Relaxed structures: F-43m CuBr(110) on I4/m Ga2Te5(121)

6 cells of CuBr(110) on 2 of Ga2Te5(121), with [001] along [11-3]; the film is strained by +4.5% and −1.1% in the plane and −2.5% along its normal. The learned potential PET-MAD placed the film on the substrate, for up to three pairs of terminations. DFT then relaxed up to 6 Å on each side of the interface, with the rest of the substrate held and the rest of the film rigid, and the same atoms of each slab alone.

The interface (72 Br, 72 Cu, 28 Ga and 70 Te atoms), relaxed in r2SCAN+rVV10:
242
Lattice="-5.329 10.4716 0 -7.9221 -10.4716 0 0 0 57.6" pbc="T T F"
Te -10.436 -4.457 6.886
Te -3.811 -4.457 6.886
Te -10.438 0.033 7.315
Te -3.813 0.033 7.315
Te -6.548 -7.051 7.451
Te -5.251 3.421 7.451
Ga -8.055 -5.007 7.595
Te -7.57 1.814 7.638
Te -0.945 1.814 7.638
Ga -6.758 5.465 7.595
Te -6.985 -2.65 7.976
Te -5.689 7.822 7.976
Ga -9.644 -2.304 8.131
Ga -3.019 -2.304 8.131
Ga -11.157 0.232 9.786
Ga -4.531 0.232 9.786
Te -7.208 0.561 10.106
Te -0.582 0.561 10.106
Te -8.649 -5.486 10.544
Te -7.353 4.985 10.544
Te -6.143 -3.668 10.703
Te -10.28 -2.064 10.746
Te -3.654 -2.064 10.746
Te -4.846 6.803 10.703
Te -10.415 2.398 11.131
Te -3.79 2.398 11.131
Ga -7.682 -7.737 11.452
Ga -6.386 2.735 11.452
Ga -9.459 -5.269 13.04
Ga -8.162 5.203 13.04
Te -5.444 -4.958 13.342
Te -4.148 5.513 13.342
Te -12.196 -0.514 13.706
Te -5.571 -0.514 13.706
Te -9.698 1.201 13.835
Te -3.073 1.201 13.835
Te -8.497 -7.556 13.964
Te -7.2 2.916 13.964
Te -8.624 -3.112 14.327
Te -7.327 7.36 14.327
Ga -11.235 -2.801 14.629
Ga -4.609 -2.801 14.629
Ga -13.011 -0.333 16.218
Ga -6.386 -0.333 16.218
Te -8.997 -0.023 16.52
Te -2.371 -0.023 16.52
Te -9.123 4.421 16.883
Te -2.498 4.421 16.883
Te -7.922 -4.335 17.012
Te -6.626 6.136 17.012
Te -5.424 -2.62 17.141
Te -4.128 7.852 17.141
Te -6.847 -8.648 17.505
Te -5.551 1.824 17.505
Ga -8.162 2.135 17.806
Ga -1.536 2.135 17.806
Ga -4.609 -5.869 19.395
Ga -3.313 4.602 19.395
Te -7.221 -5.559 19.697
Te -5.924 4.913 19.697
Te -7.347 -1.115 20.061
Te -6.051 9.357 20.061
Te -11.475 0.6 20.189
Te -4.849 0.6 20.189
Te -8.977 2.316 20.318
Te -2.351 2.316 20.318
Te -10.4 -3.712 20.682
Te -3.774 -3.712 20.682
Ga -6.386 -3.401 20.984
Ga -5.089 7.07 20.984
Ga -1.616 -0.993 22.544
Ga -8.208 -0.943 22.548
Te -10.794 -0.571 22.868
Te -4.189 -0.623 22.91
Te -4.259 3.803 23.15
Te -9.691 -4.984 23.309
Te -5.612 -6.552 23.394
Te -8.387 5.547 23.418
Te -7.227 -3.195 23.467
Te -5.913 7.259 23.487
Te -7.355 1.25 23.831
Te -0.756 1.12 23.976
Ga -3.407 1.549 24.221
Ga -9.998 1.602 24.203
Ga -4.944 4.128 25.696
Ga -6.362 -6.407 25.972
Te -8.999 -6.067 26.063
Te -7.568 4.354 26.084
Te -9.345 -1.494 26.248
Te -6.994 0.017 26.344
Te -0.452 -0.087 26.521
Ga -8.13 -3.683 26.726
Te -10.867 1.684 26.709
Te -4.059 1.87 26.729
Te -4.023 6.36 26.726
Te -2.788 -1.876 26.772
Te -5.644 -4.181 27.233
Ga -6.592 6.531 27.227
Cu -1.67 1.631 27.864
Cu -3.85 -1.353 28.985
Cu -7.327 -3.63 29.091
Cu -3.44 5.768 29.106
Br -7.772 -7.701 29.252
Br -6.315 -1.158 29.276
Cu -10.795 2.056 29.299
Br -9.331 4.007 29.37
Br -9.621 -3.018 29.631
Br -6.088 6.021 29.671
Br -2.704 0.596 29.835
Cu -7.339 4.199 30.6
Br -5.083 9.45 31.034
Cu -7.323 0.085 31.064
Br -9.705 0.701 31.06
Br -2.797 4.324 31.06
Br -3.547 -2.742 31.227
Cu -8.3 -6.576 31.339
Cu -4.278 -5.049 31.29
Br -6.816 -4.617 31.325
Cu -10.68 -1.552 31.31
Br -6.119 2.265 31.269
Cu -3.695 2.106 31.408
Cu -6.523 7.736 31.783
Cu -0.677 0.046 32.966
Cu -10.53 1.886 33.046
Cu -7.702 -3.234 33.092
Cu -4.279 -1.437 33.149
Cu -6.929 3.737 33.053
Cu -3.339 5.496 33.118
Br -7.582 -8.063 33.15
Br -6.679 -1.02 33.165
Br -5.768 5.917 33.234
Br -10.108 -2.831 33.274
Br -3.046 0.666 33.301
Br -9.328 4.072 33.293
Cu -8.224 -6.68 35.107
Cu -4.695 -4.935 35.107
Br -7.099 -4.51 35.107
Br -3.571 -2.765 35.107
Cu -10.889 -1.444 35.107
Cu -7.36 0.301 35.107
Br -9.764 0.726 35.107
Cu -3.831 2.046 35.107
Br -6.235 2.471 35.107
Br -2.706 4.216 35.107
Cu -6.495 7.282 35.107
Br -5.371 9.452 35.107
Br -7.532 -8.001 37.045
Cu -7.792 -3.189 37.045
Br -10.196 -2.765 37.045
Cu -4.263 -1.444 37.045
Br -6.667 -1.02 37.045
Cu -0.734 0.301 37.045
Br -3.138 0.726 37.045
Cu -10.456 2.046 37.045
Cu -6.928 3.792 37.045
Br -9.332 4.216 37.045
Cu -3.399 5.537 37.045
Br -5.803 5.961 37.045
Cu -8.224 -6.68 38.983
Cu -4.695 -4.935 38.983
Br -7.099 -4.51 38.983
Br -3.571 -2.765 38.983
Cu -10.889 -1.444 38.983
Cu -7.36 0.301 38.983
Br -9.764 0.726 38.983
Cu -3.831 2.046 38.983
Br -6.235 2.471 38.983
Br -2.706 4.216 38.983
Cu -6.495 7.282 38.983
Br -5.371 9.452 38.983
Br -7.532 -8.001 40.921
Cu -7.792 -3.189 40.92
Br -10.196 -2.765 40.921
Cu -4.263 -1.444 40.92
Br -6.667 -1.02 40.921
Cu -0.734 0.301 40.92
Br -3.138 0.726 40.921
Cu -10.456 2.046 40.92
Cu -6.928 3.792 40.92
Br -9.332 4.216 40.921
Cu -3.399 5.537 40.92
Br -5.803 5.961 40.921
Cu -8.224 -6.68 42.858
Cu -4.695 -4.935 42.858
Br -7.099 -4.51 42.858
Br -3.571 -2.765 42.858
Cu -10.889 -1.444 42.858
Cu -7.36 0.301 42.858
Br -9.764 0.726 42.858
Cu -3.831 2.046 42.858
Br -6.235 2.471 42.858
Br -2.706 4.216 42.858
Cu -6.495 7.282 42.858
Br -5.371 9.452 42.858
Br -7.532 -8.001 44.796
Cu -7.792 -3.189 44.796
Br -10.196 -2.765 44.796
Cu -4.263 -1.444 44.796
Br -6.667 -1.02 44.796
Cu -0.734 0.301 44.796
Br -3.138 0.726 44.796
Cu -10.456 2.046 44.796
Cu -6.928 3.792 44.796
Br -9.332 4.216 44.796
Cu -3.399 5.537 44.796
Br -5.803 5.961 44.796
Br -7.026 -4.638 46.599
Br -3.497 -2.893 46.599
Br -9.69 0.598 46.599
Br -6.161 2.343 46.599
Br -2.632 4.088 46.599
Br -5.297 9.324 46.599
Cu -8.16 -6.784 46.972
Cu -4.631 -5.039 46.972
Cu -10.824 -1.548 46.972
Cu -7.295 0.197 46.972
Cu -3.767 1.943 46.972
Cu -6.431 7.178 46.972
Br -7.375 -8.286 48.661
Cu -7.572 -3.619 48.737
Br -10.04 -3.05 48.661
Cu -4.043 -1.873 48.737
Br -6.511 -1.305 48.661
Cu -0.515 -0.128 48.737
Br -2.982 0.44 48.661
Cu -10.237 1.617 48.737
Cu -6.708 3.362 48.737
Br -9.175 3.931 48.661
Cu -3.179 5.108 48.737
Br -5.646 5.676 48.661
Cu -8.414 -6.201 49.487
Cu -4.885 -4.455 49.487
Cu -11.078 -0.965 49.487
Cu -7.549 0.78 49.487
Cu -4.021 2.526 49.487
Cu -6.685 7.761 49.487
Br -6.926 -4.761 50.71
Br -3.397 -3.016 50.71
Br -9.59 0.474 50.71
Br -6.061 2.22 50.71
Br -2.533 3.965 50.71
Br -5.197 9.201 50.71

The strained slab of F-43m CuBr(110) alone (72 Br and 72 Cu atoms), relaxed in r2SCAN+rVV10:
144
Lattice="-5.329 10.4716 0 -7.9221 -10.4716 0 0 0 34.56" pbc="T T F"
Br -7.462 -8.318 6.545
Br -10.126 -3.072 6.556
Br -6.596 -1.341 6.555
Br -3.073 0.429 6.552
Br -9.263 3.894 6.575
Br -5.73 5.662 6.555
Cu -8.022 -2.962 7.661
Cu -4.507 -1.173 7.681
Cu -0.977 0.548 7.676
Cu -10.703 2.267 7.668
Cu -7.16 4.058 7.674
Cu -3.632 5.784 7.674
Cu -7.503 -6.95 8.479
Cu -3.968 -5.163 8.479
Cu -10.145 -1.716 8.498
Cu -6.663 0.058 8.476
Cu -3.13 1.787 8.494
Cu -5.761 7.034 8.488
Br -6.644 -4.693 8.612
Br -3.11 -2.921 8.603
Br -9.304 0.548 8.616
Br -5.783 2.303 8.61
Br -2.254 4.04 8.606
Br -4.911 9.288 8.61
Cu -7.789 -3.322 10.214
Cu -4.268 -1.587 10.221
Cu -0.735 0.159 10.222
Cu -10.455 1.917 10.217
Cu -6.93 3.664 10.218
Cu -3.399 5.396 10.217
Br -7.471 -8.14 10.61
Br -10.134 -2.91 10.617
Br -6.608 -1.156 10.606
Br -3.077 0.586 10.614
Br -9.272 4.083 10.602
Br -5.74 5.826 10.609
Cu -8.236 -6.687 12.411
Cu -4.707 -4.942 12.411
Br -7.112 -4.518 12.412
Br -3.583 -2.772 12.412
Cu -10.901 -1.452 12.411
Cu -7.372 0.294 12.411
Br -9.776 0.718 12.412
Cu -3.843 2.039 12.411
Br -6.247 2.463 12.412
Br -2.719 4.209 12.412
Cu -6.508 7.275 12.411
Br -5.383 9.444 12.412
Br -7.544 -8.008 14.349
Cu -7.804 -3.197 14.349
Br -10.208 -2.772 14.349
Cu -4.275 -1.452 14.349
Br -6.68 -1.027 14.349
Cu -0.747 0.294 14.349
Br -3.151 0.718 14.349
Cu -10.469 2.039 14.349
Cu -6.94 3.784 14.349
Br -9.344 4.209 14.349
Cu -3.411 5.529 14.349
Br -5.815 5.954 14.349
Cu -8.236 -6.687 16.287
Cu -4.707 -4.942 16.287
Br -7.112 -4.518 16.287
Br -3.583 -2.772 16.287
Cu -10.901 -1.452 16.287
Cu -7.372 0.294 16.287
Br -9.776 0.718 16.287
Cu -3.843 2.039 16.287
Br -6.247 2.463 16.287
Br -2.719 4.209 16.287
Cu -6.508 7.275 16.287
Br -5.383 9.444 16.287
Br -7.544 -8.008 18.225
Cu -7.804 -3.197 18.225
Br -10.208 -2.772 18.225
Cu -4.275 -1.452 18.225
Br -6.68 -1.027 18.225
Cu -0.747 0.294 18.225
Br -3.151 0.718 18.225
Cu -10.469 2.039 18.225
Cu -6.94 3.784 18.225
Br -9.344 4.209 18.225
Cu -3.411 5.529 18.225
Br -5.815 5.954 18.225
Cu -8.236 -6.687 20.163
Cu -4.707 -4.942 20.163
Br -7.112 -4.518 20.163
Br -3.583 -2.772 20.163
Cu -10.901 -1.452 20.163
Cu -7.372 0.294 20.163
Br -9.776 0.718 20.163
Cu -3.843 2.039 20.163
Br -6.247 2.463 20.163
Br -2.719 4.209 20.163
Cu -6.508 7.275 20.163
Br -5.383 9.444 20.163
Br -7.544 -8.008 22.101
Cu -7.804 -3.197 22.101
Br -10.208 -2.772 22.101
Cu -4.275 -1.452 22.101
Br -6.68 -1.027 22.101
Cu -0.747 0.294 22.101
Br -3.151 0.718 22.101
Cu -10.469 2.039 22.101
Cu -6.94 3.784 22.101
Br -9.344 4.209 22.101
Cu -3.411 5.529 22.101
Br -5.815 5.954 22.101
Br -7.038 -4.645 23.904
Br -3.509 -2.9 23.904
Br -9.703 0.59 23.904
Br -6.174 2.336 23.904
Br -2.645 4.081 23.904
Br -5.309 9.317 23.904
Cu -8.172 -6.791 24.277
Cu -4.643 -5.046 24.277
Cu -10.837 -1.555 24.277
Cu -7.308 0.19 24.277
Cu -3.779 1.935 24.277
Cu -6.443 7.171 24.277
Br -7.387 -8.294 25.965
Cu -7.585 -3.626 26.041
Br -10.052 -3.058 25.965
Cu -4.056 -1.881 26.041
Br -6.523 -1.313 25.965
Cu -0.527 -0.135 26.041
Br -2.994 0.433 25.965
Cu -10.249 1.61 26.041
Cu -6.72 3.355 26.041
Br -9.188 3.923 25.965
Cu -3.191 5.1 26.041
Br -5.659 5.668 25.965
Cu -8.426 -6.208 26.791
Cu -4.897 -4.463 26.791
Cu -11.091 -0.972 26.791
Cu -7.562 0.773 26.791
Cu -4.033 2.518 26.791
Cu -6.697 7.754 26.791
Br -6.938 -4.769 28.014
Br -3.409 -3.024 28.014
Br -9.603 0.467 28.014
Br -6.074 2.212 28.014
Br -2.545 3.958 28.014
Br -5.209 9.193 28.014
